Relaxed structures: P-4m2 InGaP2(100) [zincblende (110)] on Pnma CaTiO3(001)

2 cells of InGaP2(100) on 1 of CaTiO3(001), with [001] along [100]; the film is strained by −4.4% and −4.6% in the plane and +3.4% along its normal. The learned potential PET-MAD placed the film on the substrate, for up to three pairs of terminations. DFT then relaxed up to 6 Å on each side of the interface, with the rest of the substrate held and the rest of the film rigid, and the same atoms of each slab alone.

The interface (14 Ca, 12 Ga, 12 In, 42 O, 24 P and 14 Ti atoms), relaxed in r2SCAN+rVV10:
118
Lattice="5.4441 0 0 0 7.62 0 0 0 56" pbc="T T F"
O 1.772 0.066 6.587
O 1.772 3.748 6.587
O 5.259 5.718 7.061
Ca 2.885 5.718 7.287
Ca 2.925 1.909 7.498
O 5.277 1.907 7.525
Ti 0.283 3.86 7.514
Ti 0.284 7.574 7.513
O 3.809 4.017 8.595
O 3.809 7.417 8.595
O 1.05 4.062 9.143
O 1.051 7.368 9.14
O 2.573 1.905 9.773
Ti 2.793 0.005 10.148
Ti 2.794 3.811 10.15
Ca 0.244 1.906 10.223
Ca 5.234 5.717 10.165
O 2.837 5.715 10.563
O 4.298 0.312 11.297
O 4.297 3.498 11.297
O 1.579 0.304 11.734
O 1.579 3.506 11.734
O 0.099 5.715 12.448
Ca 2.947 1.905 12.812
Ti 0 0 12.856
Ti 0 3.81 12.856
Ca 2.497 5.715 12.9
O 5.345 1.905 13.264
O 3.865 4.114 13.978
O 3.865 7.316 13.978
O 1.143 4.114 14.415
O 1.143 7.316 14.415
O 2.623 1.905 15.129
Ti 2.722 0 15.537
Ti 2.722 3.81 15.537
Ca 5.219 5.715 15.493
Ca 0.225 1.905 15.581
O 2.821 5.715 15.945
O 4.302 0.304 16.659
O 4.302 3.506 16.659
O 1.579 0.304 17.096
O 1.579 3.506 17.096
O 0.099 5.715 17.81
Ti 0 0 18.218
Ca 2.947 1.905 18.175
Ti 0 3.81 18.218
Ca 2.497 5.715 18.262
O 5.345 1.905 18.627
O 3.868 4.109 19.299
O 3.868 7.322 19.299
O 1.166 4.082 19.806
O 1.166 7.349 19.806
O 2.658 1.905 20.542
Ca 5.2 5.715 20.767
Ca 0.241 1.905 20.893
Ti 2.705 3.822 20.927
Ti 2.705 7.607 20.927
O 2.84 5.715 21.265
O 4.491 0.136 21.814
O 4.491 3.674 21.814
O 1.847 0.227 22.622
O 1.847 3.584 22.622
O 0.265 5.716 23.154
Ti 5.416 0.009 23.354
Ti 5.417 3.802 23.354
O 0.004 1.906 23.501
Ca 2.704 5.716 23.698
Ca 2.905 1.906 23.966
O 4.059 3.943 24.597
O 4.058 7.491 24.597
P 1.242 5.723 26.305
P 1.181 1.913 26.354
In 5.07 3.855 26.566
In 5.07 7.59 26.566
P 3.52 0.011 28.495
Ga 2.18 1.914 28.471
P 3.52 3.817 28.495
Ga 2.198 5.724 28.457
P 1.069 5.724 30.549
In 4.938 0.008 30.556
P 1.065 1.915 30.562
In 4.938 3.821 30.556
P 3.539 0.006 32.621
Ga 2.232 1.913 32.619
P 3.539 3.816 32.621
Ga 2.232 5.723 32.619
In 4.941 0.016 34.682
P 1.059 1.923 34.68
In 4.941 3.826 34.682
P 1.059 5.733 34.68
P 3.539 0.006 36.743
Ga 2.232 1.913 36.74
P 3.539 3.816 36.743
Ga 2.232 5.723 36.74
In 4.941 0.016 38.804
P 1.059 1.923 38.802
In 4.941 3.826 38.804
P 1.059 5.733 38.802
P 3.539 0.006 40.865
Ga 2.232 1.913 40.862
P 3.539 3.816 40.865
Ga 2.232 5.723 40.862
In 4.941 0.016 42.925
P 1.059 1.923 42.923
In 4.941 3.826 42.925
P 1.059 5.733 42.923
Ga 2.255 1.92 44.939
Ga 2.255 5.73 44.939
P 3.574 0.015 45.022
P 3.574 3.825 45.022
P 1.045 1.919 46.962
P 1.045 5.729 46.962
In 4.915 0.014 47.184
In 4.915 3.824 47.184
Ga 2.596 1.918 48.675
Ga 2.596 5.728 48.675
P 3.662 0.013 49.419
P 3.662 3.823 49.419

The strained slab of P-4m2 InGaP2(100) [zincblende (110)] alone (12 Ga, 12 In and 24 P atoms), relaxed in r2SCAN+rVV10:
48
Lattice="5.4441 0 0 0 7.62 0 0 0 38.4" pbc="T T F"
P 1.316 1.914 7.6
P 1.316 5.724 7.6
In 5.33 0.009 8.157
In 5.33 3.819 8.157
Ga 2.216 1.913 9.8
Ga 2.216 5.723 9.8
P 3.549 0.009 9.868
P 3.549 3.818 9.868
In 4.956 0.009 11.944
P 1.089 1.913 11.91
In 4.956 3.819 11.944
P 1.089 5.723 11.91
P 3.541 0.005 13.99
Ga 2.234 1.911 13.988
P 3.541 3.815 13.99
Ga 2.234 5.721 13.988
P 1.061 1.921 16.049
P 1.061 5.731 16.049
In 4.943 0.015 16.051
In 4.943 3.825 16.051
P 3.541 0.005 18.112
Ga 2.234 1.911 18.109
P 3.541 3.815 18.112
Ga 2.234 5.721 18.109
In 4.943 0.015 20.173
P 1.061 1.921 20.17
In 4.943 3.825 20.173
P 1.061 5.731 20.17
P 3.541 0.005 22.234
Ga 2.234 1.911 22.231
P 3.541 3.815 22.234
Ga 2.234 5.721 22.231
In 4.943 0.015 24.294
P 1.061 1.921 24.292
In 4.943 3.825 24.294
P 1.061 5.731 24.292
Ga 2.257 1.918 26.307
Ga 2.257 5.728 26.307
P 3.576 0.013 26.391
P 3.576 3.823 26.391
P 1.047 1.918 28.331
P 1.047 5.728 28.331
In 4.917 0.012 28.553
In 4.917 3.822 28.553
Ga 2.598 1.917 30.044
Ga 2.598 5.727 30.044
P 3.664 0.011 30.788
P 3.664 3.821 30.788

The interface (14 Ca, 12 Ga, 12 In, 42 O, 24 P and 14 Ti atoms), relaxed in r2SCAN+rVV10:
118
Lattice="5.4441 0 0 0 7.62 0 0 0 56" pbc="T T F"
O 1.772 0.066 6.757
O 1.772 3.748 6.757
O 5.259 5.718 7.231
Ca 2.885 5.718 7.457
Ca 2.925 1.909 7.668
O 5.277 1.907 7.695
Ti 0.283 3.86 7.684
Ti 0.284 7.574 7.683
O 3.809 4.017 8.764
O 3.809 7.417 8.765
O 1.05 4.062 9.312
O 1.051 7.368 9.31
O 2.573 1.905 9.943
Ti 2.793 0.005 10.318
Ti 2.794 3.811 10.319
Ca 5.234 5.717 10.335
Ca 0.244 1.906 10.393
O 2.837 5.715 10.733
O 4.298 0.312 11.467
O 4.297 3.498 11.467
O 1.579 0.304 11.904
O 1.579 3.506 11.904
O 0.099 5.715 12.618
Ti 0 0 13.026
Ca 2.947 1.905 12.982
Ti 0 3.81 13.026
Ca 2.497 5.715 13.07
O 5.345 1.905 13.434
O 3.865 4.114 14.148
O 3.865 7.316 14.148
O 1.143 4.114 14.585
O 1.143 7.316 14.585
O 2.623 1.905 15.299
Ti 2.722 0 15.707
Ti 2.722 3.81 15.707
Ca 5.219 5.715 15.663
Ca 0.225 1.905 15.751
O 2.821 5.715 16.115
O 4.302 0.304 16.829
O 4.302 3.506 16.829
O 1.579 0.304 17.266
O 1.579 3.506 17.266
O 0.099 5.715 17.98
Ca 2.947 1.905 18.344
Ti 0 0 18.388
Ti 0 3.81 18.388
Ca 2.497 5.715 18.432
O 5.345 1.905 18.797
O 3.863 4.097 19.467
O 3.863 7.332 19.467
O 1.164 4.065 19.977
O 1.164 7.364 19.977
O 2.659 1.905 20.745
Ca 5.2 5.715 20.916
Ca 0.194 1.905 21.049
Ti 2.722 3.823 21.101
Ti 2.722 7.605 21.102
O 2.818 5.714 21.401
O 4.488 0.102 21.991
O 4.488 3.707 21.991
O 1.907 0.19 22.846
O 1.907 3.618 22.846
O 0.2 5.714 23.239
Ti 0.06 0.004 23.511
O 5.426 1.904 23.505
Ti 0.06 3.808 23.511
Ca 2.885 5.713 23.849
Ca 3.051 1.903 24.091
O 4.217 3.908 24.862
O 4.216 7.514 24.862
P 1.137 1.893 26.237
P 1.196 5.703 26.208
Ga 5.273 3.832 26.543
Ga 5.273 7.574 26.543
In 2.416 1.891 28.379
In 2.433 5.702 28.378
P 4.007 3.794 28.498
P 4.007 7.609 28.498
P 1.082 1.891 30.501
Ga 5.21 3.796 30.53
P 1.082 5.701 30.493
Ga 5.21 7.606 30.53
In 2.472 1.892 32.578
P 4.034 3.798 32.576
In 2.472 5.702 32.578
P 4.034 7.608 32.576
P 1.07 1.882 34.639
Ga 5.207 3.788 34.636
P 1.07 5.692 34.639
Ga 5.207 7.598 34.636
In 2.472 1.892 36.699
P 4.034 3.798 36.697
In 2.472 5.702 36.699
P 4.034 7.608 36.697
P 1.07 1.882 38.761
Ga 5.207 3.788 38.758
P 1.07 5.692 38.761
Ga 5.207 7.598 38.758
In 2.472 1.892 40.821
P 4.034 3.798 40.819
In 2.472 5.702 40.821
P 4.034 7.608 40.819
P 1.07 1.882 42.882
Ga 5.207 3.788 42.88
P 1.07 5.692 42.882
Ga 5.207 7.598 42.88
In 2.481 1.885 44.919
P 4.057 3.79 44.949
In 2.481 5.695 44.919
P 4.057 7.6 44.949
P 1.076 1.883 46.994
P 1.076 5.693 46.994
Ga 5.196 3.788 47.054
Ga 5.196 7.598 47.054
In 2.86 1.883 48.689
In 2.86 5.693 48.689
P 4.282 3.788 49.259
P 4.282 7.598 49.259

The strained slab of P-4m2 InGaP2(100) [zincblende (110)] alone (12 Ga, 12 In and 24 P atoms), relaxed in r2SCAN+rVV10:
48
Lattice="5.4441 0 0 0 7.62 0 0 0 38.4" pbc="T T F"
P 1.198 1.885 7.587
P 1.198 5.696 7.587
Ga 0.145 3.791 8.355
Ga 0.145 7.601 8.355
In 2.446 1.885 9.823
In 2.446 5.695 9.822
P 4.023 3.79 10.06
P 4.022 7.6 10.061
P 1.117 1.884 11.993
P 1.117 5.694 11.993
Ga 5.237 3.789 12.087
Ga 5.237 7.599 12.087
In 2.48 1.884 14.105
P 4.042 3.79 14.103
In 2.48 5.694 14.105
P 4.042 7.6 14.103
P 1.078 1.874 16.167
Ga 5.215 3.78 16.164
P 1.078 5.684 16.167
Ga 5.215 7.59 16.164
In 2.48 1.884 18.227
P 4.042 3.79 18.225
In 2.48 5.694 18.227
P 4.042 7.6 18.225
P 1.078 1.874 20.288
Ga 5.215 3.78 20.286
P 1.078 5.684 20.288
Ga 5.215 7.59 20.286
In 2.48 1.884 22.349
P 4.042 3.79 22.347
In 2.48 5.694 22.349
P 4.042 7.6 22.347
P 1.078 1.874 24.41
Ga 5.215 3.78 24.408
P 1.078 5.684 24.41
Ga 5.215 7.59 24.408
In 2.489 1.877 26.446
In 2.489 5.687 26.446
P 4.065 3.782 26.477
P 4.065 7.592 26.477
P 1.083 1.875 28.522
P 1.083 5.685 28.522
Ga 5.203 3.78 28.582
Ga 5.203 7.59 28.582
In 2.868 1.875 30.217
In 2.868 5.685 30.217
P 4.29 3.78 30.786
P 4.29 7.59 30.786
